Relaxed structures from a DFT study of WF6 adsorbed on α-cristobalite SiO2(101) with 2.4 OSiMe3 and 2.4 OH per nm²

They can include metastable forms and reference structures, such as a clean host or a free molecule. Learned potentials proposed many of the starting structures, and made any amorphous part.

A slab (C12F6H48O64Si36W), relaxed in r2SCAN+rVV10 with the first 40 atoms held:
167
Lattice="12.8567 0 0 -2.0524 12.6918 0 0 0 33" pbc="T T F"
H 7.08 2.814 5
H 3.353 5.987 5
H -0.375 9.16 5
H 8.755 12.333 5
H 1.73 0.184 5.474
H 10.859 3.357 5.474
H 7.132 6.53 5.474
H 3.405 9.703 5.474
O 5.86 1.102 6.332
O 2.133 4.275 6.332
O 11.262 7.448 6.332
O 7.535 10.621 6.332
Si 6.589 2.542 6.355
Si 2.862 5.715 6.355
Si -0.866 8.888 6.355
Si 8.264 12.061 6.355
Si 2.254 0.294 6.843
O 9.267 0.518 6.773
Si 11.383 3.467 6.843
O 5.539 3.691 6.773
Si 7.656 6.64 6.843
O 1.812 6.864 6.773
Si 3.929 9.813 6.843
O 10.941 10.037 6.773
O 0 2.816 6.898
O 9.129 5.989 6.898
O 5.402 9.162 6.898
O 1.675 12.335 6.898
Si 5.232 0.017 7.345
O 2.383 1.84 7.29
Si 1.505 3.19 7.345
O 11.512 5.013 7.29
Si 10.634 6.363 7.345
O 7.785 8.186 7.29
Si 6.907 9.536 7.345
O 4.058 11.358 7.29
O 7.806 2.577 7.414
O 4.078 5.75 7.414
O 0.351 8.923 7.414
O 9.48 12.096 7.414
Si 9.104 1.721 7.835
Si 5.378 4.893 7.844
Si 1.649 8.069 7.839
O 10.41 2.671 7.866
O 6.682 5.846 7.865
O 2.957 9.016 7.865
Si 10.778 11.235 7.854
O -0.775 12.191 7.866
O 5.266 0.633 8.837
O 10.658 7.011 8.826
O 6.949 10.159 8.841
O 1.521 3.794 8.854
O 8.887 1.108 9.307
O 5.193 4.293 9.329
O 1.432 7.483 9.323
O 10.591 10.639 9.345
O 9.655 5.054 10.218
O 5.899 8.215 10.229
Si 4.848 0.183 10.329
O 0.515 1.876 10.323
Si 10.268 6.548 10.323
Si 6.525 9.701 10.33
O 2.132 11.402 10.258
Si 1.145 3.364 10.369
O 11.116 0.558 10.636
O 3.652 6.933 10.643
Si 9.616 1.137 10.743
O 7.408 3.777 10.712
Si 5.894 4.325 10.784
Si 2.155 7.519 10.764
O -0.101 10.083 10.779
Si -1.611 10.653 10.826
O 3.75 1.206 10.917
O 5.41 10.705 10.931
O 0.045 4.364 11.009
O 9.154 7.533 10.954
Si 8.91 4.05 11.248
Si 5.121 7.225 11.247
O 6.144 0.235 11.286
Si 12.564 0.863 11.294
O 9.708 2.648 11.317
O 2.449 3.431 11.319
O 11.578 6.608 11.257
O 7.787 9.741 11.33
Si 1.395 10.409 11.309
O 5.934 5.835 11.376
O 2.226 9.02 11.369
O -1.538 12.162 11.416
O 8.753 0.212 11.735
O 5.043 3.378 11.765
O 1.315 6.579 11.759
O 10.357 9.732 11.807
Si 5.331 12.048 11.834
Si 3.676 2.521 11.855
Si -0.061 5.738 11.862
Si 9.007 8.847 11.899
O 5.061 7.845 12.745
O 12.442 1.45 12.804
O 8.96 4.64 12.755
O 1.416 11.024 12.809
H 12.043 2.317 12.925
H 8.47 5.444 12.949
H 4.665 8.714 12.864
H 0.971 11.861 12.974
O 3.458 2.059 13.378
O -0.307 5.438 13.421
O 8.722 8.393 13.408
H -0.063 8.514 13.391
O 5.121 11.665 13.379
H 7.651 2.062 13.59
H 11.116 8.219 13.848
H 5.94 1.757 13.898
H 3.952 5.091 14.007
H 6.822 6.013 14.095
C -0.712 8.165 14.199
C 6.94 1.667 14.322
H 9.784 0.216 14.423
H 1.123 3.928 14.356
H 6.345 9.857 14.37
H 2.234 6.882 14.509
H 5.339 4.159 14.573
Si -0.192 6.464 14.737
F 10.071 11.157 14.724
F -0.606 12.523 14.714
H 0.915 2.254 14.802
Si 3.281 2.841 14.841
C 4.295 4.402 14.783
Si 5.32 12.598 14.751
C 7.488 6.271 14.924
Si 7.998 8.06 14.863
C 1.469 3.158 15.045
H 8.311 5.556 14.969
H -0.596 8.87 15.024
H 5.58 8.465 15.128
C 6.472 9.092 15.136
H 7.001 2.313 15.202
C 1.566 6.621 15.334
C 7.11 12.585 15.262
F 12.042 0.937 15.606
H 7.46 11.606 15.589
H 4.26 4.938 15.734
H 10.542 5.636 15.697
H 3.179 11.793 15.652
H 1.951 5.723 15.813
H 6.897 6.131 15.834
C 11.578 5.697 16.037
H 10.212 8.082 16.04
C 4.205 11.832 16.023
W -1.88 12.134 15.986
H 9.322 0.6 16.08
H 3.505 0.716 16.1
H 1.209 3.461 16.062
H 1.613 7.437 16.061
H 6.528 9.59 16.105
C 3.89 1.731 16.201
H 4.977 1.675 16.23
H 11.917 4.68 16.245
C 9.195 8.409 16.246
H 4.52 10.808 16.228
H 9.216 9.472 16.485
F -0.907 10.66 16.51
H 11.596 6.258 16.974
H 4.205 12.383 16.966
H 8.854 7.888 17.146
F 1.11 0.445 17.215
H 3.548 2.115 17.166
F 9.732 11.681 17.265

A slab (C12F6H48O64Si36W), relaxed in r2SCAN+rVV10 with the first 40 atoms held:
167
Lattice="12.8567 0 0 -2.0524 12.6918 0 0 0 33" pbc="T T F"
H 7.08 2.814 5
H 3.353 5.987 5
H -0.375 9.16 5
H 8.755 12.333 5
H 1.73 0.184 5.474
H 10.859 3.357 5.474
H 7.132 6.53 5.474
H 3.405 9.703 5.474
O 5.86 1.102 6.332
O 2.133 4.275 6.332
O 11.262 7.448 6.332
O 7.535 10.621 6.332
Si 6.589 2.542 6.355
Si 2.862 5.715 6.355
Si -0.866 8.888 6.355
Si 8.264 12.061 6.355
Si 2.254 0.294 6.843
O 9.267 0.518 6.773
Si 11.383 3.467 6.843
O 5.539 3.691 6.773
Si 7.656 6.64 6.843
O 1.812 6.864 6.773
Si 3.929 9.813 6.843
O 10.941 10.037 6.773
O 0 2.816 6.898
O 9.129 5.989 6.898
O 5.402 9.162 6.898
O 1.675 12.335 6.898
Si 5.232 0.017 7.345
O 2.383 1.84 7.29
Si 1.505 3.19 7.345
O 11.512 5.013 7.29
Si 10.634 6.363 7.345
O 7.785 8.186 7.29
Si 6.907 9.536 7.345
O 4.058 11.358 7.29
O 7.806 2.577 7.414
O 4.078 5.75 7.414
O 0.351 8.923 7.414
O 9.48 12.096 7.414
Si 9.104 1.722 7.835
Si 5.377 4.891 7.848
Si 1.649 8.069 7.839
O 10.41 2.671 7.866
O 6.681 5.845 7.866
O 2.957 9.016 7.865
Si 10.778 11.235 7.854
O -0.774 12.19 7.865
O 5.276 0.637 8.835
O 1.526 3.802 8.849
O 10.675 7 8.829
O 6.939 10.149 8.847
O 8.88 1.121 9.309
O 5.184 4.296 9.336
O 1.432 7.487 9.325
O 10.585 10.641 9.345
O 9.595 5.075 10.219
O 2.109 11.416 10.241
Si 4.831 0.195 10.321
O 0.476 1.893 10.295
Si 10.24 6.556 10.318
O 5.865 8.232 10.262
Si 6.504 9.715 10.342
Si 1.116 3.376 10.355
O 11.091 0.571 10.656
O 3.628 6.936 10.686
Si 9.597 1.163 10.751
O 7.369 3.764 10.75
Si 5.859 4.328 10.804
Si 2.132 7.532 10.776
O -0.115 10.096 10.792
Si -1.623 10.673 10.829
O 3.728 1.23 10.88
O 9.133 7.577 10.895
O 5.395 10.734 10.931
O 0.015 4.391 10.969
O 6.103 0.241 11.309
Si 12.547 0.885 11.291
O 9.692 2.675 11.322
O 2.4 3.434 11.333
Si 8.874 4.066 11.263
O 11.521 6.601 11.295
Si 5.1 7.231 11.28
Si 1.384 10.428 11.305
O 5.914 5.84 11.388
O 2.209 9.037 11.372
O 7.761 9.759 11.35
O -1.55 12.187 11.401
O 8.718 0.253 11.739
O 4.986 3.397 11.787
O 1.268 6.608 11.764
O 10.339 9.758 11.811
Si 5.31 12.071 11.842
Si 3.63 2.519 11.851
Si -0.091 5.74 11.86
Si 8.996 8.859 11.878
O 12.449 1.492 12.793
O 8.927 4.669 12.767
O 5.054 7.834 12.786
O 1.422 11.062 12.798
H 12.072 2.369 12.906
H 8.447 5.483 12.945
H 4.653 8.698 12.921
H 1.069 11.948 12.929
O 3.387 1.997 13.352
O -0.305 5.39 13.414
O 8.738 8.343 13.372
O 5.132 11.696 13.394
H -0.018 8.49 13.497
H 7.595 2.172 13.633
H 5.922 1.668 13.891
H 11.145 8.17 13.872
H 3.856 4.961 14.197
H 6.76 6.088 14.206
H 6.37 9.85 14.238
H 9.834 0.672 14.342
C 6.918 1.68 14.337
C -0.698 8.108 14.264
H 0.923 3.598 14.42
H 2.231 6.811 14.582
H 5.237 3.992 14.711
Si 5.451 12.647 14.734
Si -0.196 6.385 14.753
Si 3.181 2.659 14.87
C 4.193 4.223 14.93
Si 8.039 8.107 14.856
H 8.277 5.599 15.003
C 7.474 6.337 14.998
H 7.761 11.721 14.977
C 9.341 0.009 15.057
H 0.842 1.957 15.059
C 1.363 2.913 15.145
H -0.625 8.787 15.117
C 6.562 9.21 15.099
H 6.872 2.308 15.23
H 5.662 8.619 15.277
C 1.554 6.485 15.376
H 10.52 5.56 15.643
H 1.925 5.542 15.773
H 3.45 11.751 15.848
H 4.155 4.695 15.915
H 6.927 6.232 15.941
H 3.343 0.45 15.973
C 11.546 5.59 16.012
H 6.722 9.855 15.964
H 9.543 0.392 16.061
H 4.864 1.333 16.137
C 3.781 1.438 16.136
H 1.179 3.309 16.147
H 9.639 9.55 16.058
C 4.493 11.889 16.136
F 9.124 3.356 16.16
H 11.866 4.559 16.183
H 1.604 7.229 16.176
H 10.158 7.866 16.162
C 9.289 8.52 16.171
H 4.892 10.913 16.409
H 11.554 6.112 16.971
H 4.518 12.523 17.026
H 3.477 1.77 17.132
H 8.815 8.435 17.153
F 6.84 3.736 17.348
F 8.815 5.35 17.832
W 8.583 3.529 17.904
F 8.322 1.708 18
F 10.321 3.317 18.463
F 8.042 3.675 19.657

A slab (C12F6H48O64Si36W), relaxed in r2SCAN+rVV10 with the first 40 atoms held:
167
Lattice="12.8567 0 0 -2.0524 12.6918 0 0 0 33" pbc="T T F"
H 7.08 2.814 5
H 3.353 5.987 5
H -0.375 9.16 5
H 8.755 12.333 5
H 1.73 0.184 5.474
H 10.859 3.357 5.474
H 7.132 6.53 5.474
H 3.405 9.703 5.474
O 5.86 1.102 6.332
O 2.133 4.275 6.332
O 11.262 7.448 6.332
O 7.535 10.621 6.332
Si 6.589 2.542 6.355
Si 2.862 5.715 6.355
Si -0.866 8.888 6.355
Si 8.264 12.061 6.355
Si 2.254 0.294 6.843
O 9.267 0.518 6.773
Si 11.383 3.467 6.843
O 5.539 3.691 6.773
Si 7.656 6.64 6.843
O 1.812 6.864 6.773
Si 3.929 9.813 6.843
O 10.941 10.037 6.773
O 0 2.816 6.898
O 9.129 5.989 6.898
O 5.402 9.162 6.898
O 1.675 12.335 6.898
Si 5.232 0.017 7.345
O 2.383 1.84 7.29
Si 1.505 3.19 7.345
O 11.512 5.013 7.29
Si 10.634 6.363 7.345
O 7.785 8.186 7.29
Si 6.907 9.536 7.345
O 4.058 11.358 7.29
O 7.806 2.577 7.414
O 4.078 5.75 7.414
O 0.351 8.923 7.414
O 9.48 12.096 7.414
Si 9.105 1.725 7.834
Si 5.375 4.893 7.843
Si 1.647 8.063 7.842
O 10.412 2.672 7.864
O 6.681 5.845 7.865
O 2.951 9.019 7.869
Si 10.777 11.233 7.859
O -0.771 12.184 7.866
O 5.259 0.642 8.838
O 1.622 3.801 8.834
O 10.677 6.992 8.844
O 6.867 10.171 8.834
O 8.889 1.141 9.314
O 5.17 4.295 9.326
O 1.424 7.462 9.323
O 10.593 10.641 9.356
O 0.58 1.841 10.222
O 9.617 5.068 10.219
Si 4.879 0.194 10.335
Si 1.193 3.333 10.316
Si 10.278 6.54 10.347
O 5.89 8.232 10.303
Si 6.511 9.724 10.346
O 2.165 11.403 10.272
O 11.138 0.637 10.611
Si 9.631 1.183 10.744
O 7.383 3.764 10.681
O 3.642 6.908 10.654
Si 5.876 4.326 10.777
O 0.056 4.351 10.828
Si 2.136 7.465 10.772
O -0.105 10.11 10.789
Si -1.626 10.677 10.847
O 3.764 1.168 10.977
O 9.195 7.55 10.992
O 5.423 10.704 11.038
O 7.863 9.808 11.208
Si 1.408 10.369 11.243
O 6.176 0.243 11.281
Si 12.597 0.912 11.254
O 2.438 3.391 11.342
Si 8.862 4.076 11.251
O 11.566 6.524 11.321
Si 5.102 7.215 11.288
O 2.219 8.991 11.337
O 9.679 2.686 11.353
O 5.934 5.831 11.375
O -1.555 12.188 11.418
O 8.798 0.217 11.715
O 5.035 3.374 11.762
Si -0.049 5.619 11.828
O 1.291 6.53 11.77
O 10.381 9.742 11.849
Si 3.68 2.508 11.893
Si 9 8.891 11.89
Si 5.366 12.088 11.882
O 12.512 1.594 12.72
O 8.844 4.714 12.745
H 12.201 2.503 12.791
O 5.007 7.778 12.799
O 1.441 11.083 12.764
H 1.331 12.047 12.81
H 8.313 5.503 12.893
H 4.503 8.575 12.993
O -0.231 5.008 13.3
O 3.494 2.048 13.418
H 7.915 2.231 13.351
O 8.527 8.501 13.361
O 5.165 11.858 13.457
F 0.743 8.884 13.653
H 2.792 5.086 13.773
H 10.238 6.801 13.844
H 6.264 2.029 13.94
H -1.177 7.799 14.018
H 10.123 0.583 14.112
H 4.511 4.803 14.072
C 7.316 1.923 14.209
F 2.909 9.692 14.319
C 3.508 4.674 14.489
C 11.082 7.022 14.494
H 6.094 9.973 14.498
F -0.426 11.052 14.517
Si 7.742 0.176 14.698
H 0.749 2.871 14.664
H 7.054 6.172 14.748
H 10.172 3.919 14.767
Si -0.793 5.493 14.796
H 7.867 11.671 14.809
C 9.592 0.018 14.88
Si 3.209 2.869 14.853
Si 8.017 8.419 14.939
W 1.211 10.241 14.852
H 7.537 2.628 15.015
F 1.713 12.037 14.969
H 5.552 8.402 15.082
C 6.328 9.159 15.184
H 1.35 1.342 15.281
C 1.475 2.426 15.342
H 8.72 6.005 15.335
H 3.455 5.28 15.396
H 1.308 6.601 15.446
C 7.822 6.617 15.391
H 10.706 7.426 15.432
H 10.134 9.649 15.447
C 11.001 4.113 15.453
H 11.56 3.186 15.59
H 9.916 0.399 15.853
C 0.627 5.894 15.926
F 0.137 9.179 15.928
H 5.403 2.504 16.001
C 9.239 9.364 16.002
H 3.734 12.366 16.116
C 4.351 2.318 16.21
H 1.201 5.021 16.231
H 6.276 9.555 16.201
C 4.814 12.35 16.248
H 4.226 1.261 16.444
H 1.24 2.737 16.362
H 10.577 4.387 16.423
H 7.435 6.553 16.413
H 8.781 10.278 16.387
F 2.062 10.272 16.499
H 5.094 11.343 16.557
H 0.239 6.377 16.827
H 9.56 8.779 16.868
H 7.114 0.344 17.063
H 4.088 2.886 17.108

A slab (C12F6H48O64Si36W), relaxed in r2SCAN+rVV10 with the first 40 atoms held:
167
Lattice="12.8567 0 0 -2.0524 12.6918 0 0 0 33" pbc="T T F"
H 7.08 2.814 5
H 3.353 5.987 5
H -0.375 9.16 5
H 8.755 12.333 5
H 1.73 0.184 5.474
H 10.859 3.357 5.474
H 7.132 6.53 5.474
H 3.405 9.703 5.474
O 5.86 1.102 6.332
O 2.133 4.275 6.332
O 11.262 7.448 6.332
O 7.535 10.621 6.332
Si 6.589 2.542 6.355
Si 2.862 5.715 6.355
Si -0.866 8.888 6.355
Si 8.264 12.061 6.355
Si 2.254 0.294 6.843
O 9.267 0.518 6.773
Si 11.383 3.467 6.843
O 5.539 3.691 6.773
Si 7.656 6.64 6.843
O 1.812 6.864 6.773
Si 3.929 9.813 6.843
O 10.941 10.037 6.773
O 0 2.816 6.898
O 9.129 5.989 6.898
O 5.402 9.162 6.898
O 1.675 12.335 6.898
Si 5.232 0.017 7.345
O 2.383 1.84 7.29
Si 1.505 3.19 7.345
O 11.512 5.013 7.29
Si 10.634 6.363 7.345
O 7.785 8.186 7.29
Si 6.907 9.536 7.345
O 4.058 11.358 7.29
O 7.806 2.577 7.414
O 4.078 5.75 7.414
O 0.351 8.923 7.414
O 9.48 12.096 7.414
Si 9.104 1.722 7.836
Si 5.377 4.891 7.848
Si 1.649 8.069 7.839
O 10.41 2.671 7.866
O 6.681 5.845 7.866
O 2.957 9.016 7.865
Si 10.778 11.235 7.854
O -0.774 12.19 7.865
O 5.274 0.639 8.834
O 1.525 3.802 8.849
O 10.674 6.997 8.83
O 6.942 10.145 8.848
O 8.88 1.122 9.311
O 5.182 4.298 9.337
O 1.432 7.487 9.325
O 10.585 10.641 9.344
O 9.591 5.074 10.223
O 2.106 11.416 10.237
Si 4.827 0.195 10.317
O 0.47 1.895 10.292
Si 10.238 6.555 10.319
O 5.866 8.229 10.267
Si 6.504 9.712 10.342
Si 1.111 3.376 10.353
O 11.086 0.57 10.662
O 3.626 6.937 10.689
Si 9.591 1.162 10.756
O 7.364 3.764 10.752
Si 5.854 4.327 10.807
Si 2.131 7.533 10.777
O -0.116 10.097 10.793
Si -1.623 10.675 10.828
O 3.722 1.229 10.876
O 9.13 7.579 10.891
O 5.392 10.733 10.921
O 0.012 4.393 10.964
O 6.1 0.242 11.304
Si 12.544 0.887 11.292
O 9.685 2.674 11.328
O 2.394 3.433 11.332
Si 8.868 4.066 11.266
O 11.517 6.602 11.297
Si 5.098 7.231 11.284
Si 1.383 10.43 11.304
O 5.91 5.838 11.394
O 2.207 9.038 11.372
O 7.757 9.758 11.355
O -1.552 12.189 11.4
O 8.711 0.25 11.743
Si 3.623 2.517 11.85
O 4.98 3.395 11.787
O 1.264 6.609 11.764
O 10.338 9.759 11.809
Si 5.303 12.067 11.837
Si -0.094 5.74 11.859
Si 8.997 8.859 11.877
O 12.451 1.494 12.792
O 8.918 4.67 12.77
O 5.051 7.836 12.791
O 1.423 11.066 12.796
H 12.073 2.371 12.907
H 8.447 5.491 12.942
H 4.639 8.695 12.924
H 1.072 11.953 12.926
O 3.376 1.988 13.347
O -0.305 5.384 13.412
O 8.748 8.339 13.371
O 5.114 11.681 13.384
H -0.007 8.481 13.509
H 7.536 2.149 13.624
H 5.873 1.625 13.906
H 11.153 8.167 13.877
H 3.846 4.941 14.223
H 6.742 6.112 14.212
H 6.368 9.824 14.195
C 6.874 1.652 14.338
C -0.692 8.099 14.272
H 0.913 3.586 14.42
H 9.768 0.868 14.551
H 2.231 6.794 14.599
H 7.782 11.804 14.637
H 5.226 3.966 14.723
Si 5.43 12.625 14.729
Si -0.198 6.373 14.756
Si 3.167 2.635 14.871
C 4.183 4.196 14.948
Si 8.05 8.116 14.857
H 8.258 5.609 15.001
C 7.461 6.354 15.001
C 7.275 12.685 15.036
H 0.825 1.941 15.05
C 1.349 2.895 15.143
H -0.62 8.775 15.128
C 6.597 9.251 15.092
H 6.833 2.281 15.229
C 1.549 6.464 15.386
H 5.702 8.685 15.358
H 10.511 5.546 15.628
H 1.915 5.518 15.779
H 3.436 11.706 15.834
H 3.318 0.409 15.937
H 4.148 4.658 15.937
H 6.921 6.252 15.947
H 6.805 9.959 15.895
C 11.536 5.571 16.003
H 9.555 0.051 16.104
H 4.834 1.291 16.142
C 3.751 1.395 16.125
H 1.164 3.287 16.147
F 9.095 3.362 16.066
H 9.668 9.536 16.058
C 4.477 11.854 16.127
H 11.854 4.538 16.166
H 1.597 7.204 16.191
H 10.163 7.845 16.169
C 9.304 8.512 16.172
H 4.885 10.882 16.402
H 11.539 6.084 16.967
H 4.492 12.487 17.017
H 3.43 1.708 17.122
H 8.825 8.437 17.153
F 6.835 3.724 17.311
W 8.586 3.478 17.825
F 8.834 5.298 17.815
F 8.302 1.658 17.858
F 10.331 3.227 18.344
F 8.081 3.563 19.592
